Relaxed point defects in Mg2CdSeS2 (Cmc21)

Each is one defect in a periodic cell, named by the atoms that it adds and removes. Nearby atoms may have rearranged, and its site needn't be the most stable one. Unless it was free, the lattice is the bulk crystal's, which may come from another functional.

One interstitial Br atom (BrCd8Mg16S16Se8, charge -1), loosely relaxed in r2SCAN+rVV10:
49
Lattice="0 -7.112 6.6439 0 -7.112 -6.6439 12.3793 0 0" pbc="T T T"
Br 4.005 -7.198 -5.312
S 8.364 -9.48 -4.19
S 10.207 -5.933 -4.22
Se 0.076 -9.312 -4.088
S 1.773 -5.701 -4.004
Se 6.397 -5.716 -3.944
Cd 6.139 -8.423 -3.453
Mg 2.307 -8.157 -3.468
Mg 3.993 -4.76 -3.425
Mg 10.266 -8.198 -3.345
Cd 12.124 -4.584 -3.257
Mg 8.47 -4.577 -3.232
S 2.195 -8.204 -0.983
S 2.062 -1.174 -1.024
S 8.359 -11.751 -0.893
S 10.243 -8.196 -0.904
S 4.041 -4.634 -0.949
Se 6.254 -1.297 -0.877
S 10.216 -1.059 -0.862
Se 0.047 -11.914 -0.831
S 4.061 -11.812 -0.849
Se 6.21 -8.347 -0.789
S 8.386 -4.647 -0.801
Se 12.332 -4.772 -0.638
Cd 0.046 -9.353 -0.219
Cd 6.166 -5.77 -0.168
Mg 4.047 -9.519 -0.097
Mg 2.175 -5.936 -0.091
Cd 12.358 -2.199 -0.092
Mg 10.26 -12.993 -0.015
Cd 6.261 -12.939 -0.022
Mg 8.367 -9.482 -0.026
Mg 8.358 -2.366 0.016
Mg 2.128 -13.099 0.111
Mg 10.219 -5.963 0.071
Mg 4.024 -2.378 0.069
S 4.034 -9.571 2.355
S 8.426 -9.478 2.411
Se 12.273 -9.264 2.434
S 2.155 -6.063 2.361
Se 6.269 -5.935 2.498
S 10.25 -5.865 2.495
S 4.085 -2.813 2.573
Cd 6.199 -8.492 3.141
Cd 0.105 -4.78 3.149
Mg 2.112 -8.337 3.218
Mg 10.207 -8.12 3.344
Mg 8.318 -4.646 3.312
Mg 4.08 -5.003 3.407

One interstitial Br atom (BrCd8Mg16S16Se8, charge +1), loosely relaxed in r2SCAN+rVV10:
49
Lattice="0 -7.112 6.6439 0 -7.112 -6.6439 12.3793 0 0" pbc="T T T"
Se 0 -9.527 -4.088
S 2.066 -6.062 -4.135
S 10.316 -6.059 -4.136
S 3.95 -9.522 -4.003
S 8.431 -9.515 -4.005
Se 6.191 -5.949 -4.017
Cd 6.189 -8.523 -3.367
Mg 3.967 -4.868 -3.289
Mg 8.414 -4.868 -3.287
Cd 0.003 -4.815 -3.332
Mg 2.024 -8.288 -3.227
Mg 10.358 -8.285 -3.227
S 3.994 -4.783 -0.857
S 8.386 -4.78 -0.855
S 3.978 -11.873 -0.771
S 8.403 -11.877 -0.777
S 2.066 -8.277 -0.808
S 10.316 -8.279 -0.809
S 2.198 -1.209 -0.793
S 10.184 -1.21 -0.796
Se 0.001 -12.014 -0.736
Se 0.001 -4.859 -0.69
Se 6.191 -8.528 -0.57
Cd 6.19 -5.926 -0.335
Br 6.188 -1.63 -0.334
Cd 0.001 -2.303 -0.093
Cd 6.191 -12.832 -0.026
Mg 3.878 -9.604 -0.01
Mg 8.503 -9.608 -0.013
Cd 0.002 -9.496 0.048
Mg 2.107 -13.172 0.091
Mg 10.274 -13.173 0.09
Mg 2.117 -6.033 0.075
Mg 10.263 -6.034 0.073
Mg 3.871 -2.616 0.224
Mg 8.509 -2.612 0.221
Se 6.195 -5.152 2.247
S 3.861 -9.764 2.414
S 8.524 -9.763 2.413
Cd 6.193 -8.974 2.383
S 2.18 -6.047 2.507
S 10.202 -6.048 2.506
Se 0.004 -9.386 2.679
Cd 0.001 -4.945 3.259
Mg 2.198 -8.295 3.418
Mg 10.191 -8.296 3.415
Mg 8.426 -4.721 3.445
Mg 3.961 -4.729 3.451
Se 6.167 -6.865 3.87

One interstitial Br atom (BrCd8Mg16S16Se8, charge +3), loosely relaxed in r2SCAN+rVV10:
49
Lattice="0 -7.112 6.6439 0 -7.112 -6.6439 12.3793 0 0" pbc="T T T"
S 2.199 -5.852 -4.307
Se 12.356 -9.319 -4.157
S 10.325 -5.888 -4.203
S 4.007 -9.427 -4.111
S 8.382 -9.355 -4.051
Cd 6.179 -8.245 -3.927
Se 6.295 -5.649 -3.872
Mg 2.044 -8.094 -3.433
Cd 0.07 -4.763 -3.422
Mg 10.316 -8.096 -3.274
Mg 4.016 -4.696 -3.284
Mg 8.591 -4.597 -3.217
S 4.142 -11.934 -1.006
S 2.029 -8.084 -1.017
S 10.168 -8.118 -0.854
S 4.037 -4.594 -0.857
S 2.15 -1.107 -0.934
Se 0.065 -11.829 -0.819
S 8.388 -11.696 -0.763
Se 0.032 -4.737 -0.79
S 8.455 -4.57 -0.793
S 10.219 -1.016 -0.83
Cd 6.265 -5.659 -0.681
Mg 3.684 -9.672 -0.506
Se 6.203 -1.156 -0.449
Se 6.063 -8.367 -0.325
Cd 12.321 -9.288 -0.175
Mg 2.155 -13.055 -0.094
Cd 12.357 -2.204 -0.146
Mg 10.335 -12.981 0.026
Mg 2.132 -5.893 -0.005
Cd 6.274 -12.739 0.067
Mg 10.323 -5.891 0.075
Mg 3.95 -2.344 0.059
Mg 8.479 -9.469 0.152
Mg 8.464 -2.331 0.156
Se 4.902 -8.005 1.753
S 3.516 -9.711 2.039
S 2.213 -5.929 2.427
Se 12.289 -9.364 2.465
S 10.285 -5.859 2.501
Br 6.423 -5.415 2.472
S 8.516 -9.45 2.559
Cd 0.083 -4.721 3.192
Mg 4.064 -4.633 3.241
Mg 1.902 -8.162 3.314
Mg 10.351 -8.094 3.411
Mg 8.621 -4.455 3.488
Cd 6.703 -8.349 3.723

One interstitial Br atom (BrCd8Mg16S16Se8, atomic moments summing to 0.7 μB), relaxed in r2SCAN+rVV10:
49
Lattice="0 -7.112 6.6439 0 -7.112 -6.6439 12.3793 0 0" pbc="T T T"
S 2.032 -5.976 -4.264
S 10.351 -5.977 -4.258
S 3.919 -9.46 -4.098
S 8.456 -9.465 -4.098
Se 0 -9.381 -4.135
Se 6.191 -5.803 -4.127
Cd 6.188 -8.436 -3.559
Mg 3.917 -4.676 -3.57
Mg 8.465 -4.678 -3.564
Cd 0.004 -4.737 -3.364
Mg 2.058 -8.184 -3.274
Mg 10.318 -8.188 -3.275
S 3.864 -4.64 -1.154
Cd 6.186 -5.759 -1.085
S 8.508 -4.641 -1.147
Se 0.001 -11.92 -0.865
Se 6.191 -8.346 -0.851
S 2.202 -1.127 -0.876
S 10.178 -1.127 -0.875
S 3.967 -11.707 -0.754
S 2.093 -8.191 -0.847
S 10.287 -8.192 -0.848
S 8.419 -11.707 -0.747
Se 0 -4.768 -0.724
Se 6.19 -1.362 -0.572
Cd 6.192 -12.9 -0.219
Cd 0.001 -9.411 -0.064
Cd 0.001 -2.186 -0.148
Mg 2.103 -13.077 -0.039
Mg 10.28 -13.078 -0.033
Mg 4.021 -9.406 -0.039
Mg 8.361 -9.404 -0.036
Mg 2.153 -5.924 -0.013
Mg 10.226 -5.924 -0.014
Mg 3.998 -2.522 0.087
Mg 8.381 -2.521 0.087
Br 6.177 -4.49 1.318
S 4.011 -9.478 2.389
S 8.374 -9.481 2.393
S 2.223 -5.913 2.435
S 10.164 -5.912 2.434
Se 0.002 -9.307 2.581
Cd 0.004 -4.82 3.121
Mg 2.178 -8.184 3.334
Mg 10.205 -8.183 3.335
Cd 6.192 -8.809 3.406
Mg 4.073 -4.647 3.421
Mg 8.319 -4.648 3.429
Se 6.199 -6.2 3.576

One interstitial Br atom (BrCd8Mg16S16Se8, charge +2, atomic moments summing to 0.7 μB), loosely relaxed in r2SCAN+rVV10:
49
Lattice="0 -7.112 6.6439 0 -7.112 -6.6439 12.3793 0 0" pbc="T T T"
S 2.173 -5.891 -4.262
Se 12.374 -9.297 -4.157
S 10.304 -5.879 -4.206
S 4.065 -9.407 -4.145
S 8.394 -9.368 -4.104
Se 6.27 -5.66 -3.977
Cd 6.225 -8.258 -3.477
Mg 2.1 -8.148 -3.398
Cd 0.05 -4.746 -3.429
Mg 10.308 -8.106 -3.293
Mg 8.512 -4.596 -3.277
Mg 4.029 -4.775 -3.221
S 4.14 -11.849 -0.986
S 2.103 -8.109 -0.974
S 10.249 -8.123 -0.87
S 2.202 -1.068 -0.912
S 10.258 -1.016 -0.857
Se 0.061 -11.835 -0.796
S 8.397 -11.708 -0.817
Se 0.056 -4.718 -0.792
S 4.081 -4.595 -0.806
S 8.449 -4.546 -0.839
Se 6.207 -8.336 -0.737
Cd 6.295 -5.719 -0.482
Se 6.256 -1.158 -0.523
Mg 3.917 -9.538 -0.394
Cd 0.027 -2.176 -0.152
Mg 2.19 -13.008 -0.058
Cd 0.004 -9.292 -0.142
Mg 10.315 -12.978 0.016
Cd 6.272 -12.778 0.008
Mg 8.426 -9.426 0.006
Mg 2.157 -5.892 0.002
Mg 10.319 -5.872 0.017
Mg 4.035 -2.311 0.054
Mg 8.466 -2.307 0.117
Se 4.621 -8.073 1.997
S 3.382 -9.877 2.1
S 8.493 -9.458 2.449
S 2.121 -5.863 2.441
Se 12.291 -9.325 2.504
S 10.242 -5.864 2.452
Br 6.355 -5.485 2.481
Cd 12.367 -4.689 3.213
Mg 1.934 -8.117 3.34
Mg 4 -4.585 3.26
Mg 10.286 -8.103 3.372
Mg 8.565 -4.467 3.432
Cd 6.616 -8.47 3.637
